Relaxed crystal structures

Ni2FeGe (Fm-3m), relaxed in r2SCAN:
{"group": "Fm-3m", "cell": {"a": 5.711}, "sites": [["Fe", "4a", 0, 0, 0], ["Ge", "4b", 0.5, 0.5, 0.5], ["Ni", "8c", 0.25, 0.25, 0.25]]}

Mn3FeNi4 (I4/mmm), relaxed in r2SCAN:
{"group": "I4/mmm", "cell": {"a": 5.608, "c": 6.19}, "sites": [["Mn", "2a", 0, 0, 0], ["Mn", "4c", 0, 0.5, 0], ["Fe", "2b", 0, 0, 0.5], ["Ni", "8f", 0.25, 0.25, 0.25]]}

FeNi4GeTe2 (R3m), relaxed in r2SCAN:
{"group": "R3m", "cell": {"a": 3.979, "c": 30.525}, "sites": [["Ge", "3a", 0, 0, 0.9896], ["Ni", "3a", 0, 0, 0.0685], ["Te", "3a", 0, 0, 0.2158], ["Ni", "3a", 0, 0, 0.2984], ["Ni", "3a", 0, 0, 0.3786], ["Fe", "3a", 0, 0, 0.593], ["Ni", "3a", 0, 0, 0.6773], ["Te", "3a", 0, 0, 0.7658]]}

FeNi4AsTe2 (Pc), relaxed in r2SCAN:
{"group": "Pc", "cell": {"a": 10.428, "b": 4.098, "c": 6.753, "beta": 103.09}, "sites": [["Fe", "2a", 0, 0.2209, 0], ["Ni", "2a", 0.1148, 0.2768, 0.7028], ["Ni", "2a", 0.256, 0.3068, 0.0703], ["Ni", "2a", 0.3574, 0.1914, 0.7645], ["Ni", "2a", 0.4276, 0.3081, 0.4459], ["As", "2a", 0.1944, 0.2075, 0.3879], ["Te", "2a", 0.5199, 0.2053, 0.1422], ["Te", "2a", 0.8682, 0.2776, 0.6144]]}

FeNi4SiTe2 (R3m), relaxed in r2SCAN:
{"group": "R3m", "cell": {"a": 3.922, "c": 30.669}, "sites": [["Si", "3a", 0, 0, 0.9905], ["Ni", "3a", 0, 0, 0.0666], ["Te", "3a", 0, 0, 0.2154], ["Ni", "3a", 0, 0, 0.2981], ["Ni", "3a", 0, 0, 0.3759], ["Fe", "3a", 0, 0, 0.5931], ["Ni", "3a", 0, 0, 0.675], ["Te", "3a", 0, 0, 0.7655]]}

FeNi4SbTe2 (Pc), relaxed in r2SCAN:
{"group": "Pc", "cell": {"a": 10.482, "b": 4.221, "c": 6.893, "beta": 103.11}, "sites": [["Fe", "2a", 0, 0.233, 0], ["Ni", "2a", 0.1165, 0.2999, 0.7095], ["Ni", "2a", 0.2786, 0.3127, 0.0815], ["Ni", "2a", 0.369, 0.1935, 0.7702], ["Ni", "2a", 0.4458, 0.3065, 0.4506], ["Sb", "2a", 0.1984, 0.1974, 0.3951], ["Te", "2a", 0.5279, 0.2022, 0.1423], ["Te", "2a", 0.8739, 0.2626, 0.6146]]}

FeNi4GaTe2 (R3m), relaxed in r2SCAN:
{"group": "R3m", "cell": {"a": 3.987, "c": 30.397}, "sites": [["Ga", "3a", 0, 0, 0.989], ["Ni", "3a", 0, 0, 0.0689], ["Te", "3a", 0, 0, 0.2171], ["Ni", "3a", 0, 0, 0.2991], ["Ni", "3a", 0, 0, 0.3783], ["Fe", "3a", 0, 0, 0.5956], ["Ni", "3a", 0, 0, 0.6793], ["Te", "3a", 0, 0, 0.7668]]}

FeNi4GeTe2 (R3m), relaxed in r2SCAN:
{"group": "R3m", "cell": {"a": 3.967, "c": 30.099}, "sites": [["Ge", "3a", 0, 0, 0.9896], ["Fe", "3a", 0, 0, 0.0727], ["Te", "3a", 0, 0, 0.2269], ["Ni", "3a", 0, 0, 0.3085], ["Ni", "3a", 0, 0, 0.3884], ["Ni", "3a", 0, 0, 0.6004], ["Ni", "3a", 0, 0, 0.6871], ["Te", "3a", 0, 0, 0.778]]}

Ni5FeTe4 (Pc), relaxed in r2SCAN:
{"group": "Pc", "cell": {"a": 13.783, "b": 4.039, "c": 6.809, "beta": 101.34}, "sites": [["Ni", "2a", 0, 0.2029, 0], ["Ni", "2a", 0.1075, 0.2595, 0.3714], ["Ni", "2a", 0.2913, 0.2574, 0.4417], ["Ni", "2a", 0.476, 0.2455, 0.5009], ["Ni", "2a", 0.5841, 0.2513, 0.8841], ["Fe", "2a", 0.8478, 0.1958, 0.6142], ["Te", "2a", 0.1859, 0.2436, 0.0659], ["Te", "2a", 0.3992, 0.2524, 0.8105], ["Te", "2a", 0.6591, 0.2494, 0.5774], ["Te", "2a", 0.9252, 0.2995, 0.307]]}
